Relaxed structures: monolayer GaS on Mo(100)

The learned potential PET-MAD placed the sheet on the contact. DFT then relaxed the sheet and the contact's outer planes.

The sheet on a slab of the contact (Ga14Mo48S14), relaxed in r2SCAN+rVV10:
76
Lattice="0 6.1937 0 -12.5157 -3.0968 0 0 0 28.7996" pbc="T T F"
Mo -10.951 -1.548 7.069
Mo -7.822 -1.548 7.069
Mo -10.951 1.548 7.069
Mo -7.822 1.548 7.069
Mo -4.693 1.548 7.069
Mo -1.565 1.548 7.069
Mo -4.693 4.645 7.069
Mo -1.565 4.645 7.069
Mo -9.387 0 8.45
Mo -6.258 0 8.45
Mo -3.129 0 8.45
Mo 0 0 8.45
Mo -9.387 3.097 8.45
Mo -6.258 3.097 8.45
Mo -3.129 3.097 8.45
Mo 0 3.097 8.45
Mo -10.951 -1.548 10.114
Mo -7.822 -1.548 10.114
Mo -10.951 1.548 10.114
Mo -7.822 1.548 10.114
Mo -4.693 1.548 10.114
Mo -1.565 1.548 10.114
Mo -4.693 4.645 10.114
Mo -1.565 4.645 10.114
Mo -9.387 0 11.626
Mo -6.258 0 11.626
Mo -3.129 0 11.626
Mo 0 0 11.626
Mo -9.387 3.097 11.626
Mo -6.258 3.097 11.626
Mo -3.129 3.097 11.626
Mo 0 3.097 11.626
Mo -4.728 1.542 13.236
Mo -1.54 1.55 13.237
Mo -4.689 4.653 13.233
Mo -1.572 4.659 13.238
Mo -10.878 -1.562 13.27
Mo -7.781 -1.551 13.265
Mo -7.89 1.543 13.254
Mo -10.983 1.55 13.3
Mo -6.265 0.094 14.724
Mo -6.234 3.007 14.71
Mo -3.118 3.096 14.728
Mo -0.042 3.087 14.679
Mo -9.361 3.183 14.748
Mo -9.355 -0.057 14.751
Mo -3.055 -0.027 14.801
Mo -12.495 3.073 14.875
S -4.778 4.656 15.806
S -1.522 4.549 16.042
S -3.11 1.565 16.741
S -8.464 -1.638 16.832
S -12.19 -1.223 16.76
S -9.831 1.442 16.854
S -6.488 1.616 16.851
Ga -11.996 2.43 17.407
Ga -1.545 2.793 17.911
Ga -10.233 -0.656 17.951
Ga -8.225 2.49 18.149
Ga -6.636 -0.518 18.211
Ga -4.379 4.735 18.231
Ga -4.753 2.3 18.265
Ga -12.263 2.508 19.958
Ga -3.394 -0.544 20.284
Ga -1.634 2.568 20.332
Ga -10.462 -0.59 20.361
Ga -7.075 -0.448 20.641
Ga -8.579 2.552 20.586
Ga -5.19 2.364 20.657
S -12.305 -1.672 21.176
S -1.476 4.67 21.244
S -10.551 1.527 21.255
S -5.186 4.582 21.477
S -8.83 -1.6 21.649
S -3.249 1.444 21.564
S -6.984 1.513 21.897

The sheet on a slab of the contact (Ga14Mo56S14), relaxed in r2SCAN+rVV10:
84
Lattice="0 6.1937 0 -12.5157 -3.0968 0 0 0 30.3805" pbc="T T F"
Mo -9.387 0 7.064
Mo -6.258 0 7.064
Mo -3.129 0 7.064
Mo 0 0 7.064
Mo -9.387 3.097 7.064
Mo -6.258 3.097 7.064
Mo -3.129 3.097 7.064
Mo 0 3.097 7.064
Mo -10.951 -1.548 8.461
Mo -7.822 -1.548 8.461
Mo -10.951 1.548 8.461
Mo -7.822 1.548 8.461
Mo -4.693 1.548 8.461
Mo -1.565 1.548 8.461
Mo -4.693 4.645 8.461
Mo -1.565 4.645 8.461
Mo -9.387 0 10.084
Mo -6.258 0 10.084
Mo -3.129 0 10.084
Mo 0 0 10.084
Mo -9.387 3.097 10.084
Mo -6.258 3.097 10.084
Mo -3.129 3.097 10.084
Mo 0 3.097 10.084
Mo -10.951 -1.548 11.659
Mo -7.822 -1.548 11.659
Mo -10.951 1.548 11.659
Mo -7.822 1.548 11.659
Mo -4.693 1.548 11.659
Mo -1.565 1.548 11.659
Mo -4.693 4.645 11.659
Mo -1.565 4.645 11.659
Mo -9.387 0 13.235
Mo -6.258 0 13.235
Mo -3.129 0 13.235
Mo 0 0 13.235
Mo -9.387 3.097 13.235
Mo -6.258 3.097 13.235
Mo -3.129 3.097 13.235
Mo 0 3.097 13.235
Mo -10.896 -1.548 14.811
Mo -7.797 -1.545 14.801
Mo -7.885 1.542 14.81
Mo -4.715 1.524 14.806
Mo -1.545 1.535 14.821
Mo -4.705 4.645 14.765
Mo -1.594 4.659 14.798
Mo -10.985 1.571 14.858
Mo -6.333 2.912 16.322
Mo -3.079 3.05 16.322
Mo -0.011 3.085 16.265
Mo -9.331 -0.144 16.384
Mo -6.305 0.191 16.384
Mo -9.373 3.274 16.392
Mo -12.476 3.094 16.498
Mo -3.061 -0.065 16.709
S -4.842 4.592 17.171
S -1.422 4.564 17.576
S -8.307 -1.334 18.445
S -12.04 -1.065 18.424
S -2.978 1.798 18.421
S -9.812 1.735 18.455
S -6.37 1.896 18.585
Ga -12.022 2.666 19.137
Ga -3.672 -0.807 19.511
Ga -10.093 -0.379 19.574
Ga -1.406 3.122 19.596
Ga -6.144 -0.27 19.742
Ga -8.183 2.769 19.711
Ga -4.528 2.98 19.79
Ga -12.076 2.85 21.679
Ga -3.169 -0.188 21.894
Ga -10.258 -0.256 21.992
Ga -1.405 2.894 22.019
Ga -6.763 -0.165 22.13
Ga -8.4 2.876 22.141
Ga -4.923 2.792 22.19
S -12.072 -1.323 22.888
S -10.328 1.85 22.909
S -1.287 5 22.931
S -4.915 4.95 23.113
S -8.546 -1.26 23.174
S -3.068 1.796 23.187
S -6.731 1.839 23.338
